Relaxed point defects in ZnAl10O16 (R3m)

Each is one defect in a periodic cell, named by the atoms that it adds and removes. Nearby atoms may have rearranged, and its site needn't be the most stable one. Unless it was free, the lattice is the bulk crystal's, which may come from another functional.

Zn in place of one O atom (Al30O47Zn4, charge -2), loosely relaxed in r2SCAN:
81
Lattice="-2.828 -1.6328 -9.0389 -8.484 -4.8983 0 -8.484 4.8983 0" pbc="T T T"
Zn -14.147 -1.608 -8.958
Zn -8.508 -1.611 -8.998
O -11.441 0.089 -8.595
O -11.312 -4.715 -8.475
O -12.563 -2.565 -8.464
O -15.747 -2.535 -8.478
O -6.911 -2.532 -8.481
O -4.462 -2.512 -8.49
O -5.678 0.014 -8.502
O -14.186 0.252 -8.48
O -9.74 2.379 -8.468
O -8.48 -4.886 -8.442
O -10.089 -2.528 -8.413
O -8.528 0.219 -8.439
Al -5.669 -1.61 -7.355
Al -12.743 0.831 -7.369
Al -9.99 0.859 -7.363
Al -12.779 -4.115 -7.342
Al -7.083 -4.065 -7.326
Al -9.89 -4.046 -7.273
Al -16.968 -1.57 -7.32
Al -11.407 -1.598 -7.33
Al -7.103 0.806 -7.306
O -14.17 -3.285 -6.453
O -12.892 -0.783 -6.502
O -7.009 -0.834 -6.46
O -4.31 -0.81 -6.454
O -11.413 1.74 -6.484
O -9.887 -5.677 -6.429
O -11.408 -3.452 -6.355
O -8.428 -3.268 -6.434
O -15.591 -0.756 -6.427
O -8.383 1.802 -6.357
O -5.669 -3.245 -6.303
Al -14.228 -1.655 -5.815
Al -2.858 -1.547 -5.834
Al -8.347 -1.667 -5.59
Zn -10.216 -0.639 -5.64
Al -8.551 1.333 -4.657
Al -11.11 -3.039 -4.648
Al -14.123 1.625 -4.517
O -14.156 -1.635 -3.955
O -2.845 -1.612 -3.978
O -9.865 -4.08 -3.866
O -5.595 -1.643 -3.862
O -15.508 0.765 -3.86
O -4.139 0.917 -3.902
O -8.51 3.101 -3.898
O -12.731 0.811 -3.846
O -7.053 0.785 -3.84
O -8.265 -1.758 -3.715
O -9.981 0.832 -3.726
O -11.386 -1.628 -3.619
Al -15.642 -0.887 -3.057
Al -4.233 -0.701 -3.058
Al -9.843 4.068 -3.073
Al -5.613 1.588 -3.034
Al -8.439 -3.376 -2.945
Al -12.728 -0.75 -2.878
Al -9.911 -0.819 -2.911
Al -6.949 -0.81 -2.922
Al -11.367 1.606 -2.913
O -16.959 -0.068 -1.997
O -5.596 0.019 -1.966
O -11.342 0.041 -1.863
O -4.142 -2.383 -1.776
O -14.137 -0.118 -1.755
O -2.84 -0.102 -1.804
O -6.971 2.519 -1.793
O -10.054 2.562 -1.806
O -12.891 -2.394 -1.737
O -9.765 -2.411 -1.735
O -7.106 -2.409 -1.671
O -8.469 -0.127 -1.745
Al -11.336 -3.246 -1.272
Al -8.527 1.665 -1.325
Al -14.108 1.621 -1.186
Al -14.167 -1.629 -0.577
Al -8.463 -1.647 -0.556
Al -2.854 -1.593 -0.615
Zn -0.022 -0.003 -0.018

Zn in place of one O atom (Al30O47Zn4, charge -4), loosely relaxed in r2SCAN:
81
Lattice="-2.828 -1.6328 -9.0389 -8.484 -4.8983 0 -8.484 4.8983 0" pbc="T T T"
Zn -14.121 -1.612 -8.946
O -11.49 0.036 -8.675
O -5.69 0.06 -8.557
O -12.524 -2.58 -8.474
O -15.765 -2.543 -8.501
O -6.957 -2.503 -8.486
O -4.516 -2.458 -8.514
O -16.95 -0.008 -8.451
O -14.232 0.285 -8.539
O -9.755 2.38 -8.462
O -11.261 -4.731 -8.415
O -10.052 -2.547 -8.357
O -8.599 0.215 -8.395
Al -12.756 0.838 -7.479
Al -12.763 -4.086 -7.363
Al -5.696 -1.576 -7.373
Al -7.098 0.814 -7.359
Al -7.093 -4.065 -7.342
Al -16.978 -1.595 -7.333
Al -11.363 -1.555 -7.306
Al -9.883 -4.059 -7.242
Al -9.992 0.838 -7.241
O -12.948 -0.786 -6.64
O -11.463 1.807 -6.624
O -14.174 -3.275 -6.486
O -15.596 -0.778 -6.45
O -7.047 -0.805 -6.477
O -4.328 -0.773 -6.464
O -9.878 -5.69 -6.414
O -8.428 -3.3 -6.412
O -8.403 1.749 -6.359
O -11.384 -3.395 -6.33
O -5.682 -3.238 -6.331
Al -2.875 -1.542 -5.864
Al -14.213 -1.653 -5.839
Al -8.469 -1.633 -5.681
Zn -10.401 -0.548 -5.353
Al -11.154 -3.002 -4.576
Al -8.611 1.354 -4.597
Al -5.661 -3.258 -4.538
O -14.118 -1.64 -3.981
O -2.827 -1.628 -4.01
O -4.202 0.887 -3.967
O -8.501 3.184 -3.972
O -9.843 -4.075 -3.898
O -5.586 -1.63 -3.907
O -15.504 0.749 -3.887
O -7.038 0.771 -3.897
O -8.229 -1.782 -3.777
O -12.777 0.853 -3.792
O -11.332 -2.071 -3.05
Al -15.631 -0.888 -3.065
Al -4.235 -0.705 -3.082
O -9.514 1.039 -3.083
Al -9.833 4.103 -3.074
Al -9.87 -0.833 -3.01
Al -5.645 1.568 -3.032
Al -8.412 -3.37 -2.937
Al -12.668 -0.788 -2.932
Al -6.948 -0.827 -2.939
Al -11.294 1.591 -2.946
O -16.929 -0.06 -2.008
O -5.598 -0.011 -1.995
O -11.348 0.04 -1.888
O -2.892 -0.025 -1.855
O -4.136 -2.359 -1.803
O -14.134 -0.157 -1.772
O -7.057 2.509 -1.838
O -10.099 2.759 -1.752
O -13.07 -2.484 -1.668
O -9.569 -2.506 -1.655
O -7.027 -2.469 -1.694
O -8.275 -0.263 -1.663
Al -8.638 1.582 -1.484
Al -11.329 -3.12 -1.444
Al -14.05 1.579 -1.212
Al -2.905 -1.506 -0.65
Al -14.25 -1.659 -0.585
Al -8.377 -1.689 -0.538
Zn -0.043 -0.008 -0.036
Zn -5.715 0.051 -0.02

Zn in place of one O atom (Al30O47Zn4, charge +3, atomic moments summing to 0.4 μB), loosely relaxed in r2SCAN:
81
Lattice="-2.828 -1.6328 -9.0389 -8.484 -4.8983 0 -8.484 4.8983 0" pbc="T T T"
O -12.608 -2.582 -8.505
O -14.129 0.195 -8.46
O -12.884 2.349 -8.46
O -9.728 2.419 -8.509
O -8.481 -4.875 -8.446
O -11.309 -4.67 -8.427
O -15.758 -2.566 -8.436
O -6.884 -2.554 -8.438
O -10.085 -2.499 -8.412
O -11.282 -0.011 -8.431
O -5.673 -0.016 -8.449
O -8.536 0.193 -8.422
Al -11.442 -1.691 -7.49
Al -9.911 0.964 -7.492
Al -12.758 0.839 -7.406
Al -12.767 -4.116 -7.317
Al -9.888 -4.087 -7.302
Al -7.085 -4.09 -7.325
Al -16.961 -1.579 -7.321
Al -5.654 -1.612 -7.322
Al -7.063 0.811 -7.314
O -9.885 -5.706 -6.423
O -14.145 -3.277 -6.429
O -8.493 -3.278 -6.415
O -15.552 -0.803 -6.431
O -12.664 -0.793 -6.418
O -7.065 -0.797 -6.418
O -4.253 -0.822 -6.423
O -11.298 1.571 -6.417
O -11.322 -3.204 -6.308
O -14.116 1.623 -6.302
O -8.542 1.61 -6.311
Al -14.165 -1.651 -5.798
Al -2.823 -1.601 -5.797
Al -8.333 -1.718 -5.712
Zn -11.187 -0.068 -5.221
Al -11.3 -3.29 -4.524
Al -14.114 1.624 -4.516
Al -8.455 1.631 -4.527
O -14.111 -1.63 -3.953
O -11.297 3.24 -3.952
O -9.889 -4.074 -3.887
O -5.635 -1.659 -3.869
O -11.28 -1.6 -3.912
O -8.475 -1.637 -3.915
O -15.518 0.818 -3.876
O -12.646 0.775 -3.937
O -9.908 0.769 -3.909
O -7.077 0.804 -3.867
O -4.223 0.825 -3.878
O -8.477 3.24 -3.878
Al -8.464 -3.341 -2.992
Al -15.593 -0.799 -3.008
Al -6.99 -0.801 -2.976
Al -4.27 -0.786 -3.002
Al -5.649 1.571 -3.004
Al -9.841 4.11 -3.01
Al -12.705 -0.811 -2.906
Al -9.891 -0.825 -2.858
Al -11.302 1.616 -2.897
O -16.955 -0.009 -1.984
O -11.302 -0.007 -1.966
O -5.636 -0.002 -1.969
O -12.807 -2.385 -1.778
O -9.793 -2.403 -1.778
O -7.171 -2.384 -1.763
O -14.105 -0.108 -1.792
O -8.482 -0.122 -1.762
O -2.815 -0.14 -1.787
O -12.609 2.487 -1.783
O -9.988 2.484 -1.78
O -6.939 2.514 -1.781
Al -8.451 1.64 -1.25
Al -11.308 -3.295 -1.213
Al -5.657 -3.258 -1.21
Al -8.47 -1.662 -0.59
Al -14.128 -1.623 -0.607
Al -2.831 -1.621 -0.593
Zn -8.51 -4.84 -0.038
Zn -11.375 -0.005 -0.002
Zn -5.633 -0.011 -0.014

Zn in place of one O atom (Al30O47Zn4, charge +1, atomic moments summing to 0.5 μB), loosely relaxed in r2SCAN:
81
Lattice="-2.828 -1.6328 -9.0389 -8.484 -4.8983 0 -8.484 4.8983 0" pbc="T T T"
Zn -14.183 -1.627 -9.028
Zn -8.477 -1.634 -9.025
O -11.385 0.053 -8.551
O -12.587 -2.557 -8.479
O -6.899 -2.55 -8.451
O -4.434 -2.532 -8.46
O -5.68 0.002 -8.454
O -14.158 0.21 -8.455
O -9.737 2.394 -8.493
O -8.489 -4.888 -8.443
O -11.317 -4.674 -8.422
O -15.754 -2.558 -8.442
O -10.09 -2.501 -8.415
O -8.536 0.204 -8.441
Al -11.405 -1.585 -7.462
Al -9.984 0.884 -7.472
Al -12.754 0.838 -7.352
Al -12.767 -4.083 -7.305
Al -9.889 -4.064 -7.286
Al -7.095 -4.088 -7.315
Al -16.984 -1.595 -7.313
Al -5.669 -1.606 -7.318
Al -7.085 0.803 -7.305
O -9.898 -5.691 -6.417
O -14.167 -3.276 -6.424
O -8.473 -3.285 -6.415
O -15.584 -0.806 -6.422
O -12.749 -0.786 -6.437
O -7.058 -0.812 -6.425
O -4.274 -0.795 -6.424
O -11.347 1.646 -6.441
O -5.661 -3.26 -6.297
O -11.338 -3.234 -6.304
O -8.526 1.639 -6.318
Al -14.171 -1.636 -5.812
Al -2.846 -1.597 -5.815
Al -8.4 -1.684 -5.688
Zn -10.511 -0.46 -5.487
Al -11.284 -3.273 -4.528
Al -14.12 1.626 -4.514
Al -8.461 1.612 -4.543
O -14.123 -1.636 -3.955
O -11.311 3.263 -3.96
O -9.886 -4.072 -3.864
O -5.629 -1.653 -3.857
O -11.285 -1.596 -3.904
O -15.517 0.803 -3.859
O -12.694 0.8 -3.9
O -9.915 0.776 -3.911
O -7.077 0.805 -3.856
O -4.214 0.834 -3.874
O -8.48 3.226 -3.873
O -8.393 -1.686 -3.801
Al -8.448 -3.346 -2.962
Al -15.59 -0.81 -3.004
Al -12.692 -0.782 -2.962
Al -6.983 -0.808 -2.956
Al -4.268 -0.781 -2.998
Al -11.327 1.595 -2.965
Al -5.644 1.58 -3.002
Al -9.85 4.101 -3.011
Al -9.886 -0.828 -2.867
O -16.96 -0.024 -1.973
O -11.297 -0.004 -1.962
O -5.632 0.007 -1.961
O -12.815 -2.378 -1.786
O -9.796 -2.402 -1.751
O -14.109 -0.12 -1.782
O -8.481 -0.117 -1.76
O -2.827 -0.128 -1.784
O -12.612 2.495 -1.78
O -10.021 2.503 -1.822
O -6.944 2.518 -1.796
O -7.153 -2.399 -1.711
Al -8.486 1.659 -1.298
Al -11.32 -3.282 -1.211
Al -14.127 1.628 -1.201
Al -14.135 -1.623 -0.597
Al -8.47 -1.647 -0.564
Al -2.839 -1.626 -0.59
Zn -8.514 -4.857 -0.01

Zn in place of one O atom (Al30O47Zn4, charge -1, atomic moments summing to 0.5 μB), loosely relaxed in r2SCAN:
81
Lattice="-2.828 -1.6328 -9.0389 -8.484 -4.8983 0 -8.484 4.8983 0" pbc="T T T"
Zn -14.163 -1.615 -8.999
Zn -8.499 -1.622 -8.991
O -11.441 0.09 -8.603
O -12.575 -2.554 -8.47
O -15.751 -2.543 -8.46
O -6.908 -2.54 -8.47
O -4.46 -2.514 -8.479
O -5.682 0.013 -8.482
O -14.184 0.235 -8.473
O -9.74 2.386 -8.483
O -8.486 -4.888 -8.443
O -11.322 -4.69 -8.446
O -10.098 -2.516 -8.418
O -8.531 0.216 -8.445
Al -11.406 -1.555 -7.395
Al -12.753 0.836 -7.356
Al -10.017 0.863 -7.42
Al -12.781 -4.089 -7.321
Al -7.091 -4.08 -7.322
Al -9.893 -4.04 -7.273
Al -16.985 -1.578 -7.313
Al -5.666 -1.604 -7.339
Al -7.106 0.801 -7.299
O -12.861 -0.782 -6.488
O -11.403 1.731 -6.486
O -9.9 -5.671 -6.42
O -14.181 -3.281 -6.433
O -8.438 -3.286 -6.425
O -15.598 -0.781 -6.42
O -7.019 -0.829 -6.445
O -4.298 -0.79 -6.437
O -11.393 -3.35 -6.329
O -5.67 -3.25 -6.3
O -8.451 1.747 -6.343
Al -14.21 -1.645 -5.815
Al -2.859 -1.561 -5.825
Al -8.343 -1.693 -5.603
Zn -10.232 -0.603 -5.632
Al -11.202 -3.177 -4.576
Al -8.501 1.471 -4.596
Al -14.124 1.625 -4.516
O -14.143 -1.64 -3.953
O -2.839 -1.615 -3.967
O -9.87 -4.087 -3.857
O -5.606 -1.649 -3.854
O -15.508 0.774 -3.852
O -12.721 0.811 -3.867
O -4.166 0.875 -3.883
O -8.488 3.146 -3.882
O -11.353 -1.607 -3.779
O -9.956 0.83 -3.809
O -7.057 0.792 -3.839
O -8.285 -1.752 -3.72
Al -15.612 -0.856 -3.027
Al -4.249 -0.742 -3.022
Al -5.623 1.582 -3.012
Al -9.843 4.075 -3.041
Al -8.436 -3.372 -2.937
Al -12.704 -0.766 -2.93
Al -9.893 -0.825 -2.941
Al -6.957 -0.812 -2.921
Al -11.349 1.597 -2.945
O -16.956 -0.057 -1.978
O -5.607 0.013 -1.953
O -11.311 0.01 -1.92
O -12.851 -2.386 -1.765
O -14.117 -0.124 -1.768
O -8.474 -0.124 -1.76
O -2.834 -0.115 -1.794
O -12.617 2.505 -1.779
O -10.046 2.542 -1.819
O -6.954 2.516 -1.795
O -9.783 -2.41 -1.748
O -7.122 -2.413 -1.669
Al -8.515 1.663 -1.328
Al -11.327 -3.264 -1.238
Al -14.112 1.619 -1.189
Al -14.15 -1.626 -0.583
Al -8.475 -1.642 -0.561
Al -2.85 -1.607 -0.602
Zn -8.513 -4.878 -0.002

Zn in place of one O atom (Al30O47Zn4, charge -3, atomic moments summing to 0.5 μB), loosely relaxed in r2SCAN:
81
Lattice="-2.828 -1.6328 -9.0389 -8.484 -4.8983 0 -8.484 4.8983 0" pbc="T T T"
Zn -14.132 -1.614 -8.939
O -11.467 0.028 -8.656
O -5.688 0.058 -8.556
O -12.531 -2.574 -8.48
O -15.775 -2.533 -8.502
O -6.948 -2.503 -8.47
O -4.495 -2.469 -8.487
O -14.218 0.276 -8.513
O -9.771 2.379 -8.461
O -11.271 -4.729 -8.435
O -10.052 -2.557 -8.384
O -16.959 0.003 -8.44
O -8.581 0.214 -8.412
Al -12.749 0.834 -7.459
Al -12.765 -4.094 -7.37
Al -11.355 -1.579 -7.355
Al -5.694 -1.575 -7.36
Al -7.088 0.827 -7.366
Al -9.892 -4.068 -7.255
Al -7.094 -4.058 -7.325
Al -16.977 -1.588 -7.327
Al -9.967 0.839 -7.292
O -12.883 -0.776 -6.572
O -14.167 -3.266 -6.489
O -7.056 -0.792 -6.471
O -4.318 -0.786 -6.46
O -11.434 1.739 -6.547
O -9.885 -5.695 -6.416
O -8.451 -3.28 -6.411
O -15.584 -0.773 -6.446
O -8.407 1.754 -6.364
O -11.387 -3.4 -6.341
O -5.674 -3.24 -6.319
Al -2.871 -1.561 -5.855
Al -14.199 -1.646 -5.835
Al -8.454 -1.625 -5.696
Zn -10.396 -0.558 -5.394
Al -11.18 -3.042 -4.579
Al -8.591 1.388 -4.597
Al -14.1 1.615 -4.528
O -14.115 -1.636 -3.975
O -4.207 0.882 -3.965
O -8.506 3.187 -3.972
O -11.313 3.26 -3.996
O -9.849 -4.072 -3.907
O -5.576 -1.654 -3.896
O -15.483 0.753 -3.888
O -7.044 0.769 -3.9
O -8.252 -1.766 -3.817
O -12.697 0.802 -3.822
O -11.356 -2.035 -3.101
Al -15.637 -0.883 -3.072
Al -4.238 -0.707 -3.076
O -9.567 1.044 -3.131
Al -9.84 4.109 -3.071
Al -8.41 -3.365 -2.962
Al -9.869 -0.836 -2.993
Al -6.949 -0.831 -2.953
Al -5.653 1.569 -3.033
Al -12.703 -0.798 -2.861
Al -11.311 1.618 -2.874
O -16.935 -0.051 -2.021
O -5.604 -0.009 -1.997
O -11.346 0.034 -1.872
O -4.143 -2.366 -1.783
O -14.144 -0.138 -1.764
O -2.889 -0.027 -1.847
O -7.061 2.51 -1.842
O -13.068 -2.459 -1.675
O -9.589 -2.486 -1.686
O -7.048 -2.46 -1.716
O -8.303 -0.255 -1.691
O -10.099 2.75 -1.736
Al -11.333 -3.114 -1.454
Al -8.642 1.58 -1.488
Al -14.076 1.596 -1.194
Al -14.26 -1.652 -0.583
Al -8.392 -1.686 -0.557
Al -2.895 -1.506 -0.625
Zn -0.047 -0.001 -0.059
Zn -5.707 0.047 -0.023

Zn in place of one Al atom (Al29O48Zn4, charge -1), relaxed in r2SCAN:
81
Lattice="-2.828 -1.6328 -9.0389 -8.484 -4.8983 0 -8.484 4.8983 0" pbc="T T T"
O -11.314 -4.691 -8.45
O -11.312 -0.001 -8.458
O -5.654 -0.004 -8.458
O -9.717 2.339 -8.45
O -15.732 -2.562 -8.449
O -10.082 -2.551 -8.449
O -6.886 -2.551 -8.448
O -12.557 -2.549 -8.448
O -14.134 0.206 -8.448
O -8.484 0.192 -8.447
O -12.893 2.349 -8.445
O -16.965 -0.001 -8.327
Al -12.737 -4.097 -7.322
Al -9.865 -4.1 -7.313
Al -16.965 -1.601 -7.313
Al -11.31 -1.618 -7.323
Al -5.657 -1.621 -7.317
Al -15.581 0.798 -7.308
Al -12.714 0.805 -7.317
Al -9.913 0.81 -7.322
Al -7.054 0.806 -7.323
O -14.135 -3.294 -6.433
O -8.483 -3.263 -6.402
O -18.378 -0.817 -6.404
O -15.548 -0.822 -6.402
O -12.707 -0.814 -6.431
O -9.917 -0.802 -6.433
O -7.056 -0.806 -6.431
O -4.257 -0.813 -6.431
O -11.314 1.613 -6.431
O -11.311 -3.267 -6.295
O -14.138 1.631 -6.292
O -8.483 1.63 -6.295
Al -14.126 -1.65 -5.82
Al -8.489 -1.617 -5.82
Al -11.317 3.259 -5.82
Al -11.309 -3.269 -4.511
Al -14.141 1.629 -4.502
Al -8.482 1.633 -4.51
O -14.133 -1.677 -3.978
O -8.516 -1.609 -3.978
O -11.284 3.279 -3.977
O -9.893 -4.067 -3.874
O -11.326 -1.64 -3.878
O -5.657 -1.639 -3.884
O -15.55 0.815 -3.881
O -12.729 0.815 -3.884
O -9.902 0.833 -3.878
O -7.081 0.803 -3.878
O -4.227 0.8 -3.878
O -8.466 3.259 -3.873
Al -8.474 -3.299 -2.992
Al -15.575 -0.796 -2.992
Al -12.701 -0.796 -2.991
Al -9.957 -0.782 -2.997
Al -7.038 -0.809 -2.991
Al -4.274 -0.812 -2.989
Al -11.321 1.599 -2.989
Al -5.653 1.56 -2.996
Al -9.837 4.114 -2.998
O -16.954 0.005 -1.975
O -11.323 0.005 -1.976
O -5.655 -0.017 -1.976
O -12.827 -2.438 -1.778
O -9.831 -2.369 -1.779
O -7.301 -2.316 -1.846
O -14.137 -0.272 -1.846
O -8.522 -0.097 -1.778
O -2.789 -0.101 -1.778
O -9.964 2.529 -1.778
O -6.965 2.463 -1.779
O -12.495 2.58 -1.844
Al -11.31 -3.27 -1.224
Zn -14.142 1.629 -1.244
Al -8.484 1.633 -1.225
Al -14.139 -1.653 -0.597
Al -8.497 -1.626 -0.597
Al -11.298 3.271 -0.593
Zn -16.952 0.007 -0.009
Zn -11.327 0.006 -0.009
Zn -5.656 -0.021 -0.009

Al in place of one O atom (Al31O47Zn3, charge +1), loosely relaxed in r2SCAN:
81
Lattice="-2.828 -1.6328 -9.0389 -8.484 -4.8983 0 -8.484 4.8983 0" pbc="T T T"
O -11.446 0.102 -8.665
O -15.736 -2.557 -8.461
O -6.873 -2.564 -8.457
O -12.547 -2.53 -8.484
O -10.052 -2.537 -8.484
O -5.654 0.003 -8.46
O -8.48 0.188 -8.511
O -9.735 2.35 -8.496
O -11.31 -4.685 -8.442
O -4.412 -2.535 -8.448
O -16.959 -0.007 -8.436
O -14.143 0.193 -8.445
Al -9.966 0.768 -7.559
Al -11.297 -1.54 -7.545
Al -12.74 0.831 -7.385
Al -12.733 -4.08 -7.318
Al -9.868 -4.07 -7.301
Al -7.094 -4.079 -7.3
Al -16.968 -1.622 -7.321
Al -5.67 -1.606 -7.309
Al -7.063 0.792 -7.324
O -14.135 -3.266 -6.446
O -8.476 -3.253 -6.426
O -18.373 -0.818 -6.435
O -15.557 -0.815 -6.425
O -7.071 -0.817 -6.441
O -4.25 -0.81 -6.432
O -8.511 1.611 -6.356
O -11.302 -3.227 -6.337
O -12.64 -0.759 -6.345
O -11.311 1.536 -6.343
O -14.121 1.627 -6.303
Al -14.135 -1.633 -5.82
Al -2.83 -1.626 -5.821
Al -8.502 -1.608 -5.665
Al -10.752 -0.308 -5.426
Al -11.244 -3.256 -4.568
Al -8.46 1.554 -4.59
Al -14.12 1.621 -4.525
O -14.111 -1.64 -3.969
O -2.827 -1.633 -3.972
O -11.309 -1.53 -3.993
O -9.994 0.779 -3.988
O -9.873 -4.077 -3.873
O -5.597 -1.663 -3.865
O -15.498 0.769 -3.875
O -12.67 0.784 -3.936
O -7.068 0.793 -3.871
O -4.179 0.854 -3.896
O -8.485 3.173 -3.889
O -8.343 -1.725 -3.766
Al -8.419 -3.369 -2.977
Al -15.591 -0.841 -3.035
Al -6.959 -0.825 -2.971
Al -4.247 -0.766 -3.02
Al -11.342 1.608 -2.951
Al -5.628 1.575 -3.029
Al -9.846 4.09 -3.034
Al -12.697 -0.784 -2.949
Al -9.852 -0.849 -2.918
O -16.949 -0.051 -1.992
O -11.274 -0.015 -1.992
O -5.609 0.006 -1.988
O -10.034 2.505 -1.859
O -12.788 -2.373 -1.815
O -9.801 -2.402 -1.772
O -14.089 -0.119 -1.789
O -8.478 -0.115 -1.804
O -2.817 -0.134 -1.789
O -12.604 2.479 -1.779
O -6.92 2.516 -1.829
O -7.135 -2.426 -1.714
Al -8.484 1.669 -1.38
Al -11.309 -3.289 -1.215
Al -14.117 1.62 -1.189
Al -8.462 -1.661 -0.592
Al -14.115 -1.625 -0.618
Al -11.305 3.265 -0.59
Zn -8.492 -4.872 -0.024
Zn -11.329 -0.004 -0.016
Zn -5.613 -0.025 -0.011

Al in place of one O atom (Al31O47Zn3, charge +3), loosely relaxed in r2SCAN:
81
Lattice="-2.828 -1.6328 -9.0389 -8.484 -4.8983 0 -8.484 4.8983 0" pbc="T T T"
Zn -19.768 -1.627 -9.02
Zn -14.133 -1.578 -9.029
Zn -8.508 -1.637 -8.976
O -8.476 -4.89 -8.397
O -11.314 -4.697 -8.399
O -15.698 -2.538 -8.415
O -12.569 -2.528 -8.401
O -10.087 -2.545 -8.395
O -6.894 -2.518 -8.408
O -4.396 -2.517 -8.403
O -11.306 0.021 -8.395
O -5.648 0.019 -8.39
O -14.131 0.235 -8.397
O -8.466 0.207 -8.408
O -9.706 2.364 -8.39
Al -12.697 -4.051 -7.376
Al -5.646 -1.641 -7.385
Al -7.082 0.848 -7.38
Al -9.867 -4.069 -7.263
Al -7.078 -4.085 -7.269
Al -16.972 -1.588 -7.255
Al -11.299 -1.591 -7.265
Al -12.7 0.816 -7.262
Al -9.919 0.831 -7.258
O -9.895 -5.681 -6.372
O -8.461 -3.25 -6.382
O -15.551 -0.813 -6.378
O -12.707 -0.807 -6.371
O -9.884 -0.789 -6.381
O -11.317 1.65 -6.374
O -14.134 -3.377 -6.26
O -11.334 -3.261 -6.257
O -5.65 -3.216 -6.268
O -6.95 -0.732 -6.259
O -4.35 -0.734 -6.26
O -8.446 1.635 -6.263
Al -14.129 -1.6 -5.753
Al -8.493 -1.627 -5.747
Al -11.288 3.275 -5.748
Al -5.652 0.022 -5.106
Al -11.302 -3.255 -4.484
Al -5.656 -3.237 -4.498
Al -8.472 1.648 -4.487
O -5.651 -1.487 -3.957
O -6.952 0.771 -3.952
O -4.334 0.763 -3.951
O -14.115 -1.629 -3.888
O -8.46 -1.605 -3.896
O -2.83 -1.606 -3.898
O -12.722 0.899 -3.853
O -9.916 -4.067 -3.828
O -7.042 -4.033 -3.826
O -11.344 -1.653 -3.806
O -9.851 0.818 -3.83
O -8.45 3.251 -3.825
Al -15.586 -0.759 -2.968
Al -12.683 -0.699 -3.008
Al -11.271 1.603 -2.967
Al -9.828 4.117 -2.954
Al -8.492 -3.307 -2.95
Al -9.95 -0.792 -2.948
Al -7.067 -0.799 -2.821
Al -4.225 -0.81 -2.82
Al -5.613 1.652 -2.798
O -16.945 0.012 -1.938
O -11.314 0.022 -1.95
O -5.645 0.005 -1.923
O -9.769 -2.356 -1.738
O -7.141 -2.364 -1.736
O -4.153 -2.366 -1.74
O -14.107 -0.135 -1.743
O -8.451 -0.086 -1.736
O -2.834 -0.105 -1.746
O -10.004 2.531 -1.736
O -6.941 2.498 -1.733
Al -11.366 -3.201 -1.216
Al -14.128 1.626 -1.155
Al -8.494 1.66 -1.152
Al -14.154 -1.595 -0.525
Al -8.486 -1.621 -0.533
Al -11.292 3.274 -0.538

Al in place of one O atom (Al31O47Zn3, charge +5), loosely relaxed in r2SCAN:
81
Lattice="-2.828 -1.6328 -9.0389 -8.484 -4.8983 0 -8.484 4.8983 0" pbc="T T T"
Zn -8.441 -1.656 -9.036
O -12.641 -2.586 -8.523
O -5.664 -0.028 -8.454
O -14.099 0.174 -8.455
O -12.847 2.333 -8.451
O -9.743 2.449 -8.523
O -8.472 -4.875 -8.443
O -11.309 -4.659 -8.428
O -15.77 -2.577 -8.437
O -6.857 -2.568 -8.437
O -10.091 -2.482 -8.411
O -11.262 -0.021 -8.389
O -8.55 0.184 -8.414
Al -11.483 -1.728 -7.543
Al -9.897 1.018 -7.539
Al -5.621 -1.609 -7.352
Al -15.557 0.781 -7.355
Al -12.75 0.834 -7.43
Al -12.765 -4.135 -7.321
Al -9.877 -4.081 -7.302
Al -16.945 -1.571 -7.322
Al -7.06 0.797 -7.316
O -14.13 -3.282 -6.434
O -8.466 -3.294 -6.424
O -18.359 -0.817 -6.424
O -15.517 -0.814 -6.438
O -7.031 -0.811 -6.424
O -4.227 -0.846 -6.429
O -11.313 -3.176 -6.33
O -12.531 -0.758 -6.309
O -11.262 1.439 -6.306
O -14.105 1.619 -6.284
O -8.559 1.584 -6.328
Al -14.158 -1.675 -5.782
Al -2.801 -1.596 -5.779
Al -7.944 -1.94 -5.55
Al -11.455 0.087 -5.048
Al -11.307 -3.26 -4.552
Al -14.112 1.627 -4.495
Al -8.48 1.618 -4.549
O -11.286 -1.481 -4.06
O -10.013 0.716 -4.055
O -9.908 -4.044 -3.894
O -7.068 -4.042 -3.909
O -14.112 -1.611 -3.949
O -8.476 -1.631 -3.901
O -5.678 -1.648 -3.888
O -12.648 0.777 -3.944
O -7.112 0.804 -3.856
O -4.225 0.857 -3.885
O -11.314 3.227 -3.944
O -8.505 3.226 -3.891
Al -8.492 -3.334 -2.961
Al -15.619 -0.796 -3.033
Al -4.282 -0.763 -3.014
Al -1.371 -0.769 -3.03
Al -5.67 1.572 -3.01
Al -9.89 -0.825 -2.878
Al -7.003 -0.782 -2.928
Al -12.738 -0.829 -2.844
Al -11.302 1.65 -2.827
O -16.965 -0.009 -2.005
O -11.305 -0.009 -1.992
O -5.634 0.006 -1.966
O -12.798 -2.373 -1.785
O -9.816 -2.393 -1.804
O -7.184 -2.378 -1.756
O -14.115 -0.094 -1.803
O -8.506 -0.109 -1.775
O -2.812 -0.149 -1.793
O -12.619 2.485 -1.782
O -9.982 2.462 -1.781
O -6.938 2.522 -1.784
Al -11.314 -3.305 -1.216
Al -5.672 -3.25 -1.199
Al -8.436 1.644 -1.244
Al -8.483 -1.662 -0.597
Al -14.138 -1.622 -0.611
Al -2.819 -1.617 -0.594
Zn -8.515 -4.809 -0.071
Zn -11.406 -0.018 -0.02
